Relaxed surfaces of Sr2Ir3O8 (R-3m)

Miller indices refer to the conventional cell with roughly a = 6.3 Å, c = 16.2 Å. A slab's termination, or an adsorbate's site, needn't be the most stable one. Unless it was free, the lattice is the bulk crystal's, which may come from another functional.

A (11-23) slab (12 Ir, 32 O and 8 Sr atoms, net moment 1.6 μB), relaxed in r2SCAN with the first 20 atoms held:
52
Lattice="6.3964 0 0 -3.2352 10.5389 0 0 0 26.2254" pbc="T T F"
Ir 4.817 3.345 11.256
Ir 0.001 8.615 11.256
Sr 1.376 1.503 11.44
O 5.238 1.422 11.611
O 0.231 6.749 11.94
O 3.01 3.164 12.1
O -1.811 8.195 12.125
Ir -1.577 6.217 12.612
O 5.059 4.236 13.091
O 0.227 9.271 13.135
O 3.011 5.679 13.286
O 1.233 0.469 13.624
Sr 5.095 0.393 13.796
Ir 3.238 3.819 13.974
Ir -1.578 9.089 13.974
Sr 1.381 7.246 14.151
O -1.155 7.17 14.323
O 3.465 1.959 14.661
O 3.014 8.906 14.812
O 1.417 3.402 14.856
O -0.162 4.363 7.407
O 3.564 8.341 7.798
O 1.296 10.023 8.175
Sr -1.184 10.019 8.332
Ir -0.086 3.045 8.573
Sr -1.63 6.222 8.591
Ir 1.918 8.205 8.681
O 2.276 6.402 8.964
O 0.271 1.096 9.153
O -0.069 7.93 9.344
O 4.595 2.393 9.42
Ir 4.895 0.459 9.891
O 0.23 3.534 10.427
O 1.849 9.017 10.481
O -0.193 10.481 10.54
O 4.456 5.29 10.863
Sr 1.927 5.237 11.048
Ir 1.67 1.411 15.363
O 3.48 4.473 15.834
O -1.234 9.958 15.822
O -0.115 0.784 16.042
O 1.056 6.206 16.312
Ir 1.652 4.296 16.668
Sr -1.312 6.219 16.688
Ir 3.36 9.414 16.694
Sr 4.576 2.383 16.92
O 2.126 2.378 17.041
O -0.1 4.04 17.245
O 1.605 8.932 17.37
Ir 2.317 7.184 17.498
O 2.495 5.387 18.116
O -2.489 8.222 18.102

A (20-25) slab (30 Ir, 80 O and 20 Sr atoms, net moment 4.5 μB), relaxed in r2SCAN:
130
Lattice="12.7074 0 0 3.164 13.9222 0 0 0 24.8381" pbc="T T F"
Sr 3.172 1.572 7.844
Sr 9.524 1.567 7.845
O 6.347 4.161 8.12
O 12.702 4.16 8.121
O 6.348 6.5 8.185
O 12.701 6.499 8.184
O 5.039 10.88 8.215
O 7.642 10.882 8.23
O 11.391 10.878 8.208
O 13.993 10.881 8.237
O 9.525 4.05 8.294
O 3.171 4.052 8.294
O 3.171 6.634 8.325
O 9.524 6.633 8.324
Ir 1.561 5.302 8.354
Ir 4.781 5.303 8.356
Ir 7.915 5.301 8.354
Ir 11.135 5.301 8.355
Ir 6.337 12.167 8.53
Ir 12.687 12.167 8.53
O 4.958 13.656 8.492
O 7.716 13.659 8.491
O 11.308 13.653 8.49
O 14.068 13.656 8.49
Sr 6.343 8.822 8.769
Sr 12.696 8.821 8.767
Sr 3.168 10.678 9.718
Sr 9.523 10.677 9.716
O 3.175 1.43 10.215
O 9.527 1.428 10.218
O 1.825 5.786 10.221
O 4.517 5.789 10.222
O 8.179 5.785 10.221
O 10.871 5.788 10.221
Ir 3.169 7.241 10.331
Ir 9.523 7.24 10.331
Ir 1.574 0.207 10.409
Ir 4.776 0.207 10.408
Ir 7.928 0.205 10.409
Ir 11.129 0.208 10.407
O 6.353 1.519 10.434
O 12.706 1.52 10.434
O 6.34 12.823 10.408
O 12.696 12.823 10.408
O 4.58 8.643 10.462
O 8.109 8.641 10.462
O 10.934 8.643 10.461
O 14.463 8.641 10.462
O 3.162 12.931 10.581
O 9.514 12.929 10.582
Sr 3.172 3.715 10.91
Sr 9.526 3.714 10.907
Sr 6.349 5.567 11.825
Sr 12.702 5.566 11.825
O 1.389 0.667 12.343
O 4.961 0.665 12.343
O 7.741 0.664 12.346
O 11.316 0.664 12.344
O 3.168 7.746 12.343
O 9.522 7.745 12.342
O 3.168 10.26 12.257
O 9.522 10.26 12.256
Ir 6.351 2.103 12.419
Ir 12.705 2.103 12.419
Ir 4.756 9.065 12.42
Ir 7.933 9.064 12.419
Ir 11.11 9.064 12.418
Ir 14.287 9.064 12.419
O 1.386 3.543 12.494
O 4.961 3.542 12.492
O 7.741 3.541 12.496
O 11.313 3.54 12.495
O 6.344 10.384 12.496
O 12.698 10.383 12.495
O 6.344 7.869 12.582
O 12.698 7.869 12.581
Sr 3.164 12.563 13.013
Sr 9.517 12.562 13.013
Sr 3.176 0.492 13.931
Sr 9.53 0.492 13.929
O 6.352 5.2 14.256
O 12.704 5.198 14.257
O 6.349 2.687 14.404
O 12.703 2.686 14.404
Ir 1.573 3.999 14.431
Ir 4.774 4.001 14.429
Ir 7.926 4 14.43
Ir 11.128 4 14.43
O 3.17 5.306 14.431
O 9.526 5.306 14.43
O 4.932 9.486 14.377
O 7.757 9.488 14.376
O 11.286 9.485 14.376
O 14.11 9.488 14.376
Ir 6.343 10.889 14.507
Ir 12.697 10.888 14.507
O 3.175 2.778 14.62
O 9.527 2.777 14.623
O 4.995 12.341 14.617
O 7.688 12.344 14.618
O 11.349 12.34 14.616
O 14.041 12.343 14.617
Sr 6.343 7.452 15.123
Sr 12.698 7.451 15.12
Sr 3.17 9.308 16.071
Sr 9.523 9.307 16.069
O 1.798 4.473 16.348
O 4.558 4.476 16.348
O 8.15 4.47 16.347
O 10.908 4.473 16.347
Ir 3.179 5.962 16.309
Ir 9.529 5.962 16.308
O 3.177 0.157 16.544
O 9.531 0.155 16.544
O 6.342 11.496 16.514
O 12.695 11.495 16.514
Ir 4.731 12.828 16.483
Ir 7.951 12.828 16.484
Ir 11.085 12.826 16.482
Ir 14.305 12.827 16.484
O 1.874 7.248 16.601
O 8.224 7.247 16.609
O 10.827 7.249 16.623
O 4.475 7.251 16.63
O 6.355 0.046 16.718
O 12.708 0.047 16.717
O 3.165 11.63 16.654
O 9.518 11.629 16.653
Sr 3.178 2.639 16.993
Sr 9.53 2.635 16.994

A (21-37) slab (24 Ir, 64 O and 16 Sr atoms, net moment 3.6 μB), relaxed in r2SCAN with the first 37 atoms held:
104
Lattice="11.0339 0 0 1.7874 10.8785 0 0 0 27.5998" pbc="T T F"
Sr 4.79 1.785 11.899
Ir 0.964 2.575 11.882
Sr 8.174 3.366 11.864
O 0.831 4.587 12.261
O 9.559 8.56 12.279
O 7.239 10.249 12.348
O 2.815 3.063 12.464
Ir 2.793 5.056 12.646
Ir 9.204 10.495 12.646
O 2.771 7.048 12.829
O 11.169 10.741 12.945
O 7.062 1.551 13.014
O 4.755 5.524 13.031
Sr 8.447 6.745 13.429
Ir 4.622 7.536 13.411
Sr 11.83 8.326 13.394
O 11.439 2.649 13.805
O 4.481 9.546 13.795
O 9.12 4.333 13.872
O 6.474 8.029 13.994
Ir 11.08 4.578 14.173
Ir 6.457 10.017 14.173
O 4.651 1.127 14.351
O 2.006 4.824 14.473
O 10.72 6.507 14.54
O 8.433 10.489 14.55
Ir 6.504 1.62 14.934
Sr 2.679 2.411 14.916
Sr 10.329 0.83 14.951
O 6.371 3.632 15.314
O 4.064 7.605 15.331
O 1.744 9.294 15.4
O 8.355 2.108 15.516
Ir 8.333 4.101 15.699
Ir 3.71 9.54 15.699
O 8.311 6.093 15.881
O 5.675 9.786 15.997
O 7.093 2.02 7.949
O 9.332 6.083 8.015
O 11.416 4.388 8.11
O 4.797 2.954 8.227
O 2.029 6.427 8.188
O 7.504 10.391 8.303
Ir 11.248 6.222 8.451
Ir 5.389 1.185 8.627
Sr 10.172 2.454 8.761
Sr 2.746 4.132 8.767
O 11.177 8.136 8.782
Ir 6.552 3.506 8.945
O 4.157 9.599 9.117
O 6.366 5.562 9.206
O 11.012 0.189 9.375
O 8.398 4.003 9.489
Ir 1.897 0.412 9.65
Ir 8.36 6.003 9.655
O 3.878 0.804 9.878
O 8.366 7.935 9.891
O 1.55 2.423 9.976
Sr 2.852 7.744 10.115
O 10.287 6.376 10.203
Sr 6.378 9.232 10.216
Ir 10.174 8.434 10.385
O 10.032 10.476 10.718
O 5.882 3.671 10.795
O 3.552 5.288 10.799
Ir 10.197 0.066 11.146
Ir 5.516 5.58 11.117
O 12.027 8.961 11.078
O 10.16 2.074 11.261
O 1.155 0.578 11.536
O 7.458 5.77 11.453
O 5.153 7.495 11.482
O 1.573 0.572 16.076
O 10.31 4.562 16.078
Sr 6.293 7.428 16.321
Sr 2.935 5.809 16.457
Ir 10.188 6.574 16.47
O 10.04 8.573 16.832
O 5.914 1.67 16.852
O 3.643 3.398 16.892
O 12.055 7.107 17.075
Ir 5.582 3.602 17.238
Ir 11.996 9.103 17.221
O 10.141 0.229 17.401
O 7.566 3.9 17.583
O 2.943 9.52 17.626
O 5.2 5.557 17.685
Ir 0.985 0.675 17.93
Sr 8.148 1.49 17.937
Sr 6.553 10.678 18.081
O 7.375 8.291 18.31
O 0.894 2.541 18.46
O 9.719 6.688 18.478
O 2.798 1.138 18.556
Ir 2.732 3.1 18.587
Ir 9.261 8.756 18.663
O 2.648 5.057 18.911
Sr 7.552 5.952 19.019
O 11.219 8.973 19.035
O 4.678 3.541 19.109
O 8.798 10.51 19.081
Sr 11.918 6.712 19.408
Ir 4.579 5.517 19.595
O 5.622 6.303 20.771

A (01-12) slab (18 Ir, 48 O and 12 Sr atoms, net moment 3.5 μB), relaxed in r2SCAN with the first 30 atoms held:
78
Lattice="6.3964 0 0 0.002 12.7074 0 0 0 28.7883" pbc="T T F"
O 4.661 3.178 12.062
O 4.654 9.539 12.074
O 4.473 0.009 12.207
O 4.471 6.361 12.214
Sr 1.938 0.008 12.397
Sr 1.935 6.366 12.402
O 0.307 1.791 12.514
O 0.303 4.582 12.515
O 0.306 8.152 12.514
O 0.306 10.933 12.511
Ir 4.895 1.597 13.349
Ir 4.894 4.776 13.351
Ir 4.893 7.954 13.353
Ir 4.895 11.129 13.351
O 3.087 1.4 14.188
O 3.09 4.969 14.187
O 3.085 7.761 14.188
O 3.088 11.326 14.191
Sr 1.457 3.186 14.3
Sr 1.454 9.543 14.305
O 5.318 3.19 14.488
O 5.316 9.542 14.495
O 5.135 0.012 14.628
O 5.128 6.374 14.64
Ir 3.314 0.012 15.605
Ir 3.315 6.366 15.605
O 1.493 0.013 16.581
O 1.502 6.358 16.569
O 1.313 3.19 16.715
O 1.311 9.542 16.722
O 1.328 9.611 7.73
O 1.384 3.076 7.79
Sr 5.269 3.183 7.895
Sr 5.274 9.514 7.88
O 3.504 4.846 8.102
O 3.496 7.828 8.052
O 3.529 1.45 8.161
O 3.534 11.136 8.332
Ir 1.771 1.409 8.721
Ir 1.834 8.026 8.823
Ir 1.853 4.679 8.902
Ir 1.788 11.183 8.929
O 6.296 4.592 9.603
O 6.317 8.158 9.637
O 0.053 1.772 9.65
O 6.343 10.973 9.662
Sr 4.727 0.036 9.838
Sr 4.683 6.367 9.788
O 2.166 6.381 9.945
O 2.191 0.017 10.041
O 1.908 9.485 10.164
O 1.899 3.65 10.549
Ir 0.106 3.214 11.102
Ir 0.092 9.53 11.099
Sr 5.136 3.188 16.831
Sr 5.133 9.544 16.835
O 3.54 1.395 17.049
O 3.541 4.979 17.051
O 3.538 7.749 17.052
O 3.541 11.339 17.051
Ir 1.729 1.58 17.87
Ir 1.731 4.795 17.866
Ir 1.728 7.931 17.867
Ir 1.73 11.151 17.872
O 6.292 1.713 18.694
O 6.292 4.666 18.691
O 6.29 8.061 18.693
O 6.293 11.019 18.7
Sr 4.471 0.014 18.893
Sr 4.468 6.363 18.891
O 2.085 0.013 19.024
O 2.08 6.362 19.018
O 1.912 3.19 19.154
O 1.911 9.538 19.153
Ir 6.382 3.19 19.921
Ir 6.382 9.537 19.921
O 5.766 3.191 21.5
O 5.767 9.531 21.5

A (12-35) slab (18 Ir, 48 O and 12 Sr atoms, net moment 2.1 μB), relaxed in r2SCAN with the first 29 atoms held:
78
Lattice="6.3964 0 0 3.2392 16.5154 0 0 0 26.5913" pbc="T T F"
O 4.393 0.304 11.368
Sr 1.857 0.36 11.547
O 3.01 5.62 11.915
Ir 4.815 2.147 12.029
O 5.059 7.08 11.955
O 7.822 13.715 12.09
O 3.464 15.19 12.143
Sr 1.376 3.936 12.511
O 5.238 3.987 12.694
O 3.007 2.189 12.885
Ir 3.238 7.347 12.894
O 3.468 12.504 12.903
Ir 8.056 15.604 12.894
O 7.634 10.706 13.095
Sr 5.099 10.757 13.277
O 6.251 16.019 13.646
O 5.05 0.978 13.698
O 7.813 7.614 13.833
Ir 8.057 12.546 13.759
O 3.466 9.074 13.874
Sr 4.618 14.334 14.241
O 8.479 14.39 14.421
Ir 3.237 1.234 14.628
O 3.465 6.399 14.636
Ir 8.055 9.492 14.628
O 6.248 12.585 14.621
O 1.233 4.594 14.836
Sr 5.095 4.65 15.016
O 6.247 9.91 15.383
O 6.764 14.368 7.781
O 4.536 12.561 7.947
O 6.187 1.801 8.021
Sr 8.449 12.647 8.07
Ir 5.135 14.312 8.696
O 4.313 9.537 8.871
O 6.693 11.258 8.966
Sr 7.951 16.287 8.964
O 5.476 16.041 9.31
Ir 6.24 2.876 9.409
O 3.139 14.465 9.4
Ir 4.908 11.293 9.463
O 4.398 6.443 9.616
Sr 1.937 6.404 9.793
O 6.641 8.069 9.813
O 3.089 11.741 10.167
O 6.592 4.704 10.287
Ir 4.855 8.262 10.288
O 5.089 13.221 10.326
O 4.528 3.35 10.364
Sr 7.82 10.038 10.778
O 5.289 10.087 11.015
Ir 4.819 5.219 11.133
O 3.049 8.293 11.135
O 6.604 2.111 11.164
Ir 3.257 13.469 11.173
O 8.372 11.368 15.443
Ir 1.672 6.472 15.495
O 1.406 1.493 15.567
O 3.498 2.94 15.646
Sr 4.456 8.388 16.045
O 2.056 8.312 16.144
O 3.448 0.193 16.308
Ir 1.681 3.314 16.398
O 6.226 6.717 16.396
Ir 6.555 11.706 16.372
O 4.263 14.917 16.538
Sr 8.292 14.807 16.894
O 4.797 12.047 17.128
Ir 1.631 0.242 17.192
O 1.86 5.245 17.182
O 6.252 3.577 17.302
Ir 5.514 13.754 17.539
Ir 6.371 5.404 17.748
O 6.265 0.337 17.803
Sr 4.5 1.926 17.752
O 2.1 2.033 17.893
O 7.092 12.619 17.98
O 5.743 15.446 18.415

A (13-41) slab (24 Ir, 64 O and 16 Sr atoms, net moment 3.4 μB), relaxed in r2SCAN with the first 39 atoms held:
104
Lattice="11.1015 0 0 -1.9079 10.858 0 0 0 28.1416" pbc="T T F"
O 8.658 6.918 11.878
Sr 3.408 1.648 12.04
Ir 0 0.932 12.259
O 6.086 5.685 12.256
O 3.107 7.027 12.252
Sr 7.693 0.215 12.479
O 0.536 5.804 12.627
O 3.903 9.617 12.923
O -1.635 9.847 12.859
Ir 0.911 3.878 13.016
Ir 6.461 3.878 13.016
O 7.112 8.996 13.108
O 1.549 8.766 13.172
O 1.285 1.951 13.404
Sr 5.229 7.54 13.552
O 9.816 0.728 13.779
O 6.836 2.07 13.776
Ir 1.821 6.824 13.772
Sr 9.515 6.107 13.991
O 4.265 0.837 14.153
O 7.633 4.652 14.438
O 2.094 4.878 14.363
Ir 2.732 9.772 14.535
Ir 8.283 9.772 14.535
O -0.26 4.034 14.633
O 5.278 3.808 14.708
O 3.107 7.849 14.917
Sr 8.959 2.579 15.08
Ir 5.551 1.862 15.298
O 0.536 6.615 15.295
O 8.657 7.958 15.292
Sr 2.143 1.146 15.518
O 6.087 6.735 15.666
O 3.916 10.777 15.898
O -1.648 10.548 15.963
Ir 0.911 4.808 16.055
Ir 6.461 4.808 16.055
O 1.561 9.927 16.147
O 7.099 9.697 16.212
O 1.943 7.496 7.086
O 8.417 9.74 7.624
Sr 9.543 4.191 7.999
O 1.879 10.373 8.151
Ir 2.049 8.516 8.444
O -0.242 2.049 8.594
O 7.829 2.784 8.633
Ir 8.364 8.171 8.57
Sr -0.581 10.787 8.738
Sr 8.856 0.593 8.927
O 5.063 2.146 8.949
O 8.592 6.21 9.113
O 0.403 4.661 9.195
Ir 5.212 0.287 9.36
O 6.11 4.895 9.585
O 3.64 9.099 9.604
Ir 0.779 2.979 9.974
Ir 6.499 3.006 9.956
O 9.543 8.77 9.969
O 7.119 7.858 10.13
O 1.588 7.877 10.154
O 6.77 1.025 10.372
Sr -0.379 6.563 10.512
Ir 7.379 5.91 10.713
O 1.296 1.143 10.755
Sr 3.98 5.207 10.829
O 2.176 10.548 10.816
O 7.927 10.802 11.066
O 7.674 3.974 11.32
O 2.047 3.769 11.368
Ir 2.724 8.829 11.496
Ir 8.296 8.859 11.524
O 5.281 3.159 11.559
O -0.277 2.874 11.67
O 6.811 2.868 16.476
O 1.281 3.012 16.73
O 4.209 1.66 16.83
Ir 7.367 7.779 16.835
Sr -0.399 8.419 16.867
Sr 3.986 6.964 17.009
O 9.792 1.861 17.223
O 2.212 5.337 17.446
O 7.647 5.837 17.401
Ir 2.77 10.68 17.564
Ir 8.246 10.753 17.589
O 5.274 4.894 17.676
O -0.27 4.761 17.764
O 8.579 8.846 17.983
Ir 0.142 2.759 18.253
O 3.405 8.925 18.278
Sr 3.451 3.333 18.366
O 6.141 7.437 18.417
O 0.443 0.837 18.565
Sr 7.67 2.238 18.636
O 5.868 0.618 18.792
O 1.343 10.103 18.843
O 8.823 0.072 18.904
Ir 6.506 5.513 19.029
Ir 1.059 5.745 19.014
Ir 1.726 8.264 19.14
O 1.3 3.787 19.451
O 0.066 7.279 19.527
Sr 5.321 9.406 19.564
O 2.469 6.7 19.962
O 6.794 4.162 20.147

A (10-11) slab (6 Ir, 16 O and 4 Sr atoms, net moment 2.3 μB), relaxed in r2SCAN with the first 13 atoms held:
26
Lattice="6.3964 0 0 3.2372 5.5168 0 0 0 24.4984" pbc="T T F"
O 4.584 2.616 10.482
O 9.409 5.385 10.721
Ir 6.397 1.832 11.045
Ir 4.817 4.59 11.045
O 6.622 3.795 11.369
O 1.813 1.048 11.607
Sr 8.255 4.732 12.891
O 6.167 1.479 13.001
O 4.394 4.575 12.995
Ir 1.579 0.908 13.64
O 3.388 0.336 14.285
O 2.002 2.756 14.28
Sr 4.536 2.602 14.39
Sr 1.83 1.045 7.747
O 4.277 0.932 7.837
O 2.973 3.221 7.799
Ir 4.647 2.673 8.49
O 6.583 2.153 9.068
O 5.182 4.577 9.072
Sr 7.77 4.441 9.162
O 1.351 0.78 15.681
O 6.212 3.562 15.858
Ir 8.006 2.782 16.179
Ir 6.444 5.507 16.183
O 3.29 1.893 16.664
O 8.057 4.62 16.793

A (02-21) slab (24 Ir, 64 O and 16 Sr atoms, net moment 5.6 μB), relaxed in r2SCAN:
104
Lattice="11.1015 0 0 3.6429 12.1741 0 0 0 25.9096" pbc="T T F"
O 5.278 1.687 7.839
O 10.905 2.467 7.839
O 7.096 7.771 7.84
O 12.733 8.53 7.842
O 12.429 4.851 7.942
O 14.254 10.936 7.937
O 5.997 4.776 7.97
O 7.819 10.864 7.966
Sr 9.311 0.769 8.461
Sr 11.113 6.841 8.455
Ir 5.403 0.003 8.826
Ir 6.29 3.025 8.833
Ir 7.224 6.09 8.829
Ir 8.109 9.113 8.834
Ir 13.846 9.444 8.949
Ir 12.024 3.361 8.961
Sr 3.79 5.468 8.996
Sr 5.625 11.554 9.004
O 6.944 1.191 9.484
O 8.761 7.277 9.488
O 7.605 4.299 9.839
O 9.427 10.389 9.838
O 1.228 1.533 9.994
O 3.062 7.618 9.998
O 2.26 4.166 10.271
O 4.071 10.257 10.269
O 4.23 0.082 10.375
O 5.321 3.519 10.439
O 6.044 6.157 10.378
O 7.141 9.615 10.434
O 10.842 3.431 10.589
O 12.671 9.524 10.58
O 9.841 0.391 10.742
O 11.664 6.494 10.735
Sr 3.367 2.22 11.211
Sr 5.193 8.302 11.207
Ir 11.106 1.681 11.618
Ir 6.484 4.642 11.568
Ir 12.922 7.772 11.611
Ir 8.301 10.735 11.564
Ir 12.011 4.733 11.665
Ir 13.84 10.817 11.67
Sr 7.68 1.011 11.877
Sr 9.506 7.103 11.884
O 1.279 2.922 12.487
O 3.106 9.012 12.482
O 7.646 5.766 12.725
O 2.083 6.04 12.697
O 9.466 11.864 12.734
O 3.915 12.121 12.706
O 6.848 3.104 12.792
O 8.676 9.203 12.795
O 9.797 1.864 13.115
O 11.625 7.962 13.117
O 5.289 5.027 13.213
O 10.827 5.3 13.185
O 7.1 11.12 13.204
O 12.65 11.376 13.175
O 4.266 2.054 13.427
O 6.093 8.145 13.422
Sr 8.968 3.964 14.026
Sr 10.793 10.055 14.032
Ir 4.633 0.25 14.24
Ir 6.463 6.333 14.245
Ir 10.172 0.331 14.346
Ir 5.552 3.295 14.298
Ir 11.99 6.425 14.341
Ir 7.368 9.386 14.292
Sr 2.179 2.765 14.702
Sr 4.006 8.847 14.698
O 6.809 4.573 15.175
O 8.633 10.676 15.168
O 5.803 1.543 15.33
O 7.632 7.636 15.321
O 11.333 1.452 15.475
O 12.43 4.91 15.532
O 13.152 7.547 15.47
O 14.243 10.985 15.534
O 3.301 0.81 15.641
O 5.112 6.9 15.638
O 4.31 3.449 15.911
O 6.145 9.534 15.916
O 9.047 0.678 16.071
O 10.868 6.768 16.07
O 9.712 3.789 16.422
O 11.53 9.876 16.426
Sr 3.582 5.599 16.914
Ir 6.449 7.706 16.948
Sr 5.39 11.687 16.906
Ir 4.627 1.623 16.961
Ir 10.364 1.954 17.076
Ir 11.25 4.977 17.081
Ir 12.184 8.042 17.077
Ir 13.07 11.064 17.083
Sr 9.162 10.297 17.448
Sr 7.361 4.226 17.455
O 10.655 0.203 17.944
O 12.477 6.291 17.939
O 4.219 0.131 17.973
O 6.045 6.216 17.968
O 5.74 2.537 18.067
O 11.377 3.296 18.07
O 7.568 8.6 18.07
O 13.196 9.379 18.071

A (21-31) slab (18 Ir, 48 O and 12 Sr atoms, net moment 1.4 μB), relaxed in r2SCAN with the first 28 atoms held:
78
Lattice="6.3964 0 0 -3.3132 13.8875 0 0 0 27.603" pbc="T T F"
O -3.085 13.553 11.654
O -1.423 6.777 11.824
Ir 3.161 5.836 12.037
Ir 1.504 12.779 12.037
O 1.348 4.895 12.249
O -0.303 12.006 12.419
O 2.005 2.536 12.815
Sr 4.54 2.717 12.767
O 2.931 7.532 13.072
Ir -1.657 8.39 13.07
O 0.152 9.251 13.071
O 4.397 0.367 13.322
Sr 1.862 0.183 13.364
O 3.386 4.774 13.72
O 1.745 11.898 13.876
Ir 1.581 4.004 14.099
Ir -0.076 10.947 14.099
O -1.897 9.997 14.322
O -0.224 3.233 14.478
Sr 1.3 7.825 14.834
O -1.234 7.64 14.877
O 0.231 0.475 15.126
O -0.303 12.643 15.127
Ir 1.506 13.505 15.128
Sr 5.019 5.29 15.431
O 1.157 5.472 15.383
O 0.152 9.889 15.779
O 1.814 3.113 15.949
O -0.434 2.638 6.928
Ir 0.698 2.405 8.242
O 1.753 10.276 8.246
O -0.236 11.783 8.166
Sr 1.163 6.246 8.718
O -1.782 9.05 8.651
Ir -0.058 9.875 8.651
O 3.097 12.994 8.922
Sr 4.365 3.64 8.976
O 1.658 3.893 9.035
O -1.248 5.996 8.994
Ir 1.434 12.01 9.062
O 0.254 8.174 9.646
O 1.807 1.583 9.788
Ir -0.07 0.782 9.98
Ir -1.642 7.6 9.989
O 1.168 13.746 10.227
O 2.894 6.876 10.331
Sr -1.818 11.643 10.403
O 2.048 11.352 10.807
O -0.213 2.504 10.977
Ir 1.616 3.25 11.009
O 3.437 4.126 11.055
Sr 1.847 8.97 11.311
O -2.003 9.124 11.258
Ir -1.684 9.112 16.141
Ir 0.002 2.186 16.156
O 4.584 1.24 16.366
O 2.915 8.359 16.551
Sr -1.972 12.982 16.893
O 1.874 12.784 16.972
O -0.228 3.898 17.213
Ir 1.603 4.731 17.188
O 3.438 5.528 17.169
O -2.165 10.606 17.408
Sr 1.627 10.419 17.634
O 0.21 1.154 17.883
O -1.473 8.291 17.983
O 1.387 6.491 18.052
Ir 4.7 0.478 18.208
Ir 3.16 7.213 18.248
O -0.321 13.616 18.536
O 2.107 3.77 18.74
Sr 4.524 4.18 18.976
O 2.853 8.921 19.191
Ir -1.858 9.886 19.222
Sr 1.896 1.571 19.537
O 4.396 1.775 19.55
O 3.895 6.43 19.691
O -1.03 10.634 20.512
